Relaxed structures: Pmmn Cu3Al(100) on Pnma NiSi(001)

3 cells of Cu3Al(100) on 4 of NiSi(001), with [010] along [100]; the film is strained by +0.2% and −1.3% in the plane and +0.4% along its normal. The learned potential PET-MAD placed the film on the substrate, for up to three pairs of terminations. DFT then relaxed up to 6 Å on each side of the interface, with the rest of the substrate held and the rest of the film rigid, and the same atoms of each slab alone.

The interface (18 Al, 54 Cu, 40 Ni and 40 Si atoms), relaxed in r2SCAN+rVV10:
152
Lattice="0 5.109 0 -13.314 0 0 0 0 38.4" pbc="T T F"
Si -10.816 0.936 6.778
Si -7.488 0.936 6.778
Si -4.159 0.936 6.778
Si -0.831 0.936 6.778
Ni -12.482 2.421 7.194
Ni -9.154 2.421 7.194
Ni -5.825 2.421 7.194
Ni -2.497 2.421 7.194
Ni -12.481 5.022 7.857
Ni -9.153 5.022 7.857
Ni -5.824 5.022 7.857
Ni -2.496 5.022 7.857
Si -10.818 3.463 8.332
Si -7.489 3.463 8.332
Si -4.161 3.463 8.332
Si -0.832 3.463 8.332
Si -12.482 1.612 9.349
Si -9.153 1.612 9.349
Si -5.825 1.612 9.349
Si -2.496 1.612 9.349
Ni -10.818 0.024 9.904
Ni -7.489 0.024 9.904
Ni -4.161 0.024 9.904
Ni -0.833 0.024 9.904
Ni -10.818 2.599 10.565
Ni -7.489 2.599 10.565
Ni -4.161 2.599 10.565
Ni -0.832 2.599 10.565
Si -12.481 4.193 11.162
Si -9.153 4.193 11.162
Si -5.824 4.193 11.162
Si -2.496 4.193 11.162
Si -10.818 0.914 12.076
Si -7.489 0.914 12.076
Si -4.161 0.914 12.076
Si -0.832 0.914 12.076
Ni -12.482 2.513 12.665
Ni -9.153 2.513 12.665
Ni -5.825 2.513 12.665
Ni -2.496 2.513 12.665
Ni -12.482 5.068 13.347
Ni -9.153 5.068 13.347
Ni -5.825 5.068 13.347
Ni -2.496 5.068 13.347
Si -10.818 3.469 13.936
Si -7.489 3.469 13.936
Si -4.161 3.469 13.936
Si -0.832 3.469 13.936
Si -12.456 1.634 14.866
Si -9.144 1.629 14.863
Si -5.83 1.628 14.864
Si -2.524 1.633 14.868
Ni -0.832 0.057 15.436
Ni -10.784 0.025 15.502
Ni -7.489 0.027 15.493
Ni -4.192 0.022 15.508
Ni -10.789 2.569 16.107
Ni -7.486 2.583 16.109
Ni -4.188 2.567 16.114
Ni -0.832 2.63 16.073
Si -12.481 4.201 16.716
Si -2.495 4.197 16.72
Si -9.131 4.141 16.786
Si -5.846 4.143 16.792
Si -0.835 1.046 17.584
Si -7.487 1.053 17.733
Si -10.81 0.81 17.753
Si -4.164 0.809 17.763
Ni -12.278 2.501 18.173
Ni -2.696 2.501 18.19
Ni -9.379 2.487 18.353
Ni -5.601 2.487 18.364
Ni -12.783 5.068 18.927
Ni -2.192 5.057 18.922
Ni -8.972 4.992 18.958
Ni -6.005 4.995 18.96
Si -0.82 3.162 19.193
Si -7.492 3.279 19.378
Si -10.944 3.9 19.38
Si -4.038 3.899 19.397
Cu -11.949 2.277 20.948
Al -0.847 0.977 20.987
Cu -3.055 2.3 20.997
Al -9.704 0.972 21.066
Al -5.268 0.999 21.074
Cu -9.594 3.506 21.15
Cu -5.368 3.52 21.183
Cu -7.489 4.857 21.168
Cu -11.944 4.854 21.294
Cu -3.034 4.878 21.292
Cu -7.492 2.219 21.396
Cu -0.843 3.561 21.392
Cu -12.707 1.047 23.224
Cu -10.488 2.256 23.155
Cu -8.257 0.978 23.317
Cu -3.833 1.016 23.258
Cu -1.654 2.241 23.25
Cu -6.011 2.283 23.309
Al -8.265 3.575 23.346
Al -3.81 3.57 23.275
Cu -10.475 4.835 23.273
Cu -6.046 4.848 23.252
Cu -1.587 4.851 23.316
Al -12.672 3.56 23.351
Al -9.726 1.012 25.355
Al -5.288 0.996 25.362
Al -0.838 1.02 25.361
Cu -11.919 2.289 25.362
Cu -7.501 2.289 25.377
Cu -3.076 2.292 25.364
Cu -9.76 3.559 25.373
Cu -5.291 3.57 25.382
Cu -0.865 3.554 25.383
Cu -7.5 4.832 25.404
Cu -3.055 4.847 25.376
Cu -11.951 4.856 25.378
Cu -12.692 1.008 27.466
Cu -8.254 1.008 27.466
Cu -3.816 1.008 27.466
Cu -10.478 2.283 27.466
Cu -6.04 2.283 27.466
Cu -1.602 2.283 27.466
Al -12.688 3.564 27.468
Al -8.25 3.564 27.468
Al -3.812 3.564 27.468
Cu -10.477 4.842 27.466
Cu -6.04 4.842 27.466
Cu -1.601 4.842 27.466
Cu -11.953 2.297 29.543
Cu -7.515 2.297 29.543
Cu -3.077 2.297 29.543
Cu -9.732 3.562 29.54
Cu -5.294 3.562 29.54
Cu -0.856 3.562 29.54
Cu -11.956 4.832 29.543
Cu -7.517 4.832 29.543
Cu -3.079 4.832 29.543
Al -9.741 1.01 29.551
Al -5.303 1.01 29.551
Al -0.865 1.01 29.551
Cu -12.687 1.008 31.62
Cu -8.248 1.008 31.62
Cu -3.811 1.008 31.62
Cu -10.464 2.284 31.629
Cu -6.026 2.284 31.629
Cu -1.588 2.284 31.629
Cu -10.466 4.84 31.627
Cu -6.028 4.84 31.627
Cu -1.59 4.84 31.627
Al -12.686 3.563 31.717
Al -8.248 3.563 31.717
Al -3.81 3.563 31.717

The strained slab of Pmmn Cu3Al(100) alone (18 Al and 54 Cu atoms), relaxed in r2SCAN+rVV10:
72
Lattice="0 5.109 0 -13.314 0 0 0 0 24" pbc="T T F"
Al -9.711 1.014 6.694
Al -5.273 1.013 6.694
Al -0.835 1.014 6.694
Cu -11.939 2.292 6.792
Cu -7.5 2.291 6.792
Cu -3.063 2.291 6.792
Cu -9.719 3.569 6.794
Cu -5.281 3.568 6.794
Cu -0.843 3.568 6.794
Cu -11.938 4.846 6.792
Cu -7.5 4.845 6.792
Cu -3.062 4.845 6.792
Cu -12.69 1.014 8.884
Cu -8.252 1.014 8.884
Cu -3.814 1.014 8.884
Cu -10.47 2.278 8.863
Cu -6.032 2.278 8.863
Cu -1.594 2.278 8.863
Al -12.683 3.569 8.862
Al -8.245 3.568 8.862
Al -3.807 3.568 8.862
Cu -10.47 4.859 8.863
Cu -6.032 4.859 8.863
Cu -1.594 4.859 8.863
Cu -9.73 3.569 10.949
Cu -5.292 3.568 10.949
Cu -0.854 3.568 10.949
Al -9.721 1.014 10.958
Al -5.283 1.014 10.958
Al -0.845 1.014 10.958
Cu -11.936 2.297 10.954
Cu -7.498 2.296 10.954
Cu -3.06 2.296 10.954
Cu -11.936 4.841 10.954
Cu -7.498 4.841 10.954
Cu -3.06 4.841 10.954
Cu -12.685 1.014 13.041
Cu -8.247 1.014 13.041
Cu -3.809 1.014 13.041
Cu -10.47 2.289 13.041
Cu -6.032 2.289 13.041
Cu -1.594 2.289 13.041
Al -12.68 3.57 13.042
Al -8.242 3.57 13.042
Al -3.804 3.57 13.042
Cu -10.47 4.848 13.041
Cu -6.032 4.848 13.041
Cu -1.594 4.848 13.041
Al -9.734 1.016 15.125
Al -5.296 1.016 15.125
Al -0.858 1.016 15.125
Cu -11.946 2.302 15.117
Cu -7.508 2.302 15.117
Cu -3.07 2.302 15.117
Cu -9.725 3.568 15.114
Cu -5.287 3.568 15.114
Cu -0.849 3.568 15.114
Cu -11.948 4.838 15.118
Cu -7.51 4.838 15.118
Cu -3.072 4.838 15.118
Cu -12.679 1.014 17.195
Cu -8.241 1.014 17.195
Cu -3.803 1.014 17.195
Cu -10.457 2.29 17.204
Cu -6.019 2.29 17.204
Cu -1.581 2.29 17.204
Cu -10.459 4.846 17.201
Cu -6.021 4.846 17.201
Cu -1.583 4.846 17.201
Al -12.679 3.569 17.292
Al -8.241 3.569 17.292
Al -3.803 3.569 17.292
